Relaxed structures from a DFT study of these cases:
- Ga in place of one Cu atom in the top plane of the Cu(111) surface
- Ga in place of one Cu atom 2.1 Å below the Cu(111) surface
- Ga in place of one Cu atom 4.1 Å below the Cu(111) surface

They can include metastable forms, forms that only their symmetry keeps from distorting, and reference structures, such as a clean host or a free molecule. Many lattices were held, and may come from another functional. Learned potentials proposed many of the starting structures, and made any amorphous part.

A slab (53 Cu and 1 Ga atoms), relaxed in rev-vdW-DF2 with the first 18 atoms held:
54
Lattice="7.6515 0 0 -3.8258 6.6264 0 0 0 23.9" pbc="T T F"
Cu 0 0 5.5
Cu 2.55 0 5.5
Cu 5.101 0 5.5
Cu -1.275 2.209 5.5
Cu 1.275 2.209 5.5
Cu 3.826 2.209 5.5
Cu -2.55 4.418 5.5
Cu 0 4.418 5.5
Cu 2.55 4.418 5.5
Cu 0 1.472 7.583
Cu 2.551 1.472 7.583
Cu 5.101 1.472 7.583
Cu -1.275 3.681 7.583
Cu 1.275 3.681 7.583
Cu 3.826 3.681 7.583
Cu -2.551 5.89 7.583
Cu 0 5.89 7.583
Cu 2.55 5.89 7.583
Cu 1.275 0.737 9.667
Cu 3.824 0.738 9.671
Cu 6.377 0.739 9.671
Cu -0.001 2.943 9.671
Cu 2.551 2.943 9.671
Cu 5.101 2.945 9.669
Cu -1.277 5.154 9.671
Cu 1.275 5.154 9.669
Cu 3.828 5.154 9.671
Cu 5.1 0.002 11.745
Cu -0.002 4.417 11.746
Cu 2.551 4.416 11.745
Cu 0.001 0.002 11.753
Cu 2.548 0.002 11.752
Cu -1.276 2.21 11.752
Cu 1.275 2.207 11.752
Cu 3.825 2.209 11.751
Cu -2.55 4.417 11.752
Cu -0.002 1.475 13.845
Cu 2.553 1.475 13.845
Cu 5.101 1.473 13.837
Cu -1.274 3.682 13.838
Cu 1.275 3.688 13.835
Cu 3.825 3.682 13.838
Cu -2.55 5.888 13.845
Cu 0.005 5.888 13.835
Cu 2.545 5.888 13.835
Cu 1.276 0.738 15.905
Cu 3.824 0.741 15.922
Cu 6.378 0.742 15.921
Cu -0.002 2.942 15.922
Cu 2.553 2.942 15.922
Cu 5.101 2.946 15.905
Cu -1.279 5.154 15.922
Cu 3.831 5.154 15.921
Ga 1.275 5.155 16.156

A slab (53 Cu and 1 Ga atoms), relaxed in rev-vdW-DF2 with the first 18 atoms held:
54
Lattice="7.6515 0 0 -3.8258 6.6264 0 0 0 23.9" pbc="T T F"
Cu 0 0 5.5
Cu 2.55 0 5.5
Cu 5.101 0 5.5
Cu -1.275 2.209 5.5
Cu 1.275 2.209 5.5
Cu 3.826 2.209 5.5
Cu -2.55 4.418 5.5
Cu 0 4.418 5.5
Cu 2.55 4.418 5.5
Cu 0 1.472 7.583
Cu 2.551 1.472 7.583
Cu 5.101 1.472 7.583
Cu -1.275 3.681 7.583
Cu 1.275 3.681 7.583
Cu 3.826 3.681 7.583
Cu -2.551 5.89 7.583
Cu 0 5.89 7.583
Cu 2.55 5.89 7.583
Cu 1.275 0.736 9.666
Cu 3.825 0.737 9.667
Cu 6.376 0.736 9.666
Cu 0 2.944 9.666
Cu 2.551 2.944 9.669
Cu 5.1 2.944 9.669
Cu -1.277 5.152 9.667
Cu 1.276 5.152 9.667
Cu 3.825 5.152 9.669
Cu 2.542 0.003 11.74
Cu 5.108 0.003 11.74
Cu 1.274 2.207 11.746
Cu 3.825 2.213 11.748
Cu 6.376 2.207 11.746
Cu -0.001 4.406 11.74
Cu 2.555 4.412 11.749
Cu 5.095 4.412 11.748
Cu 3.825 6.626 11.746
Cu -0.001 1.471 13.846
Cu 2.543 1.484 13.845
Cu 5.108 1.484 13.845
Cu -1.283 3.665 13.846
Cu 1.282 3.665 13.846
Cu -2.566 5.888 13.846
Ga -0.001 5.887 13.847
Cu 2.565 5.888 13.846
Cu 3.825 3.678 13.851
Cu 1.273 0.736 15.919
Cu 3.826 0.742 15.944
Cu 6.378 0.736 15.919
Cu 0 2.941 15.92
Cu 2.552 2.944 15.919
Cu 5.099 2.944 15.919
Cu -1.282 5.148 15.944
Cu 1.281 5.148 15.944
Cu 3.826 5.149 15.917

A slab (53 Cu and 1 Ga atoms), relaxed in rev-vdW-DF2 with the first 18 atoms held:
54
Lattice="7.6515 0 0 -3.8258 6.6264 0 0 0 23.9" pbc="T T F"
Cu 0 0 5.5
Cu 2.55 0 5.5
Cu 5.101 0 5.5
Cu -1.275 2.209 5.5
Cu 1.275 2.209 5.5
Cu 3.826 2.209 5.5
Cu -2.55 4.418 5.5
Cu 0 4.418 5.5
Cu 2.55 4.418 5.5
Cu 0 1.472 7.583
Cu 2.551 1.472 7.583
Cu 5.101 1.472 7.583
Cu -1.275 3.681 7.583
Cu 1.275 3.681 7.583
Cu 3.826 3.681 7.583
Cu -2.551 5.89 7.583
Cu 0 5.89 7.583
Cu 2.55 5.89 7.583
Cu 1.275 0.736 9.67
Cu 3.825 0.742 9.67
Cu 6.375 0.736 9.67
Cu 0 2.936 9.661
Cu 2.556 2.941 9.67
Cu 5.095 2.941 9.67
Cu -1.283 5.157 9.661
Cu 1.282 5.157 9.661
Cu 3.825 5.152 9.67
Cu 2.542 0.012 11.761
Cu 5.107 0.011 11.761
Cu 1.282 2.194 11.761
Cu 3.825 2.207 11.766
Cu 6.368 2.194 11.761
Ga -0.001 4.416 11.764
Cu 2.565 4.415 11.761
Cu 5.085 4.415 11.761
Cu 3.825 6.625 11.756
Cu -0.001 1.465 13.857
Cu 2.551 1.471 13.859
Cu 5.099 1.471 13.859
Cu -1.285 3.673 13.867
Cu 1.283 3.673 13.867
Cu 3.825 3.678 13.859
Cu -2.556 5.89 13.857
Cu -0.001 5.898 13.867
Cu 2.554 5.89 13.857
Cu 1.276 0.735 15.914
Cu 3.825 0.734 15.921
Cu 6.374 0.735 15.914
Cu -0.001 2.941 15.919
Cu 2.549 2.943 15.921
Cu 5.101 2.943 15.921
Cu -1.277 5.152 15.919
Cu 1.276 5.152 15.919
Cu 3.825 5.15 15.914
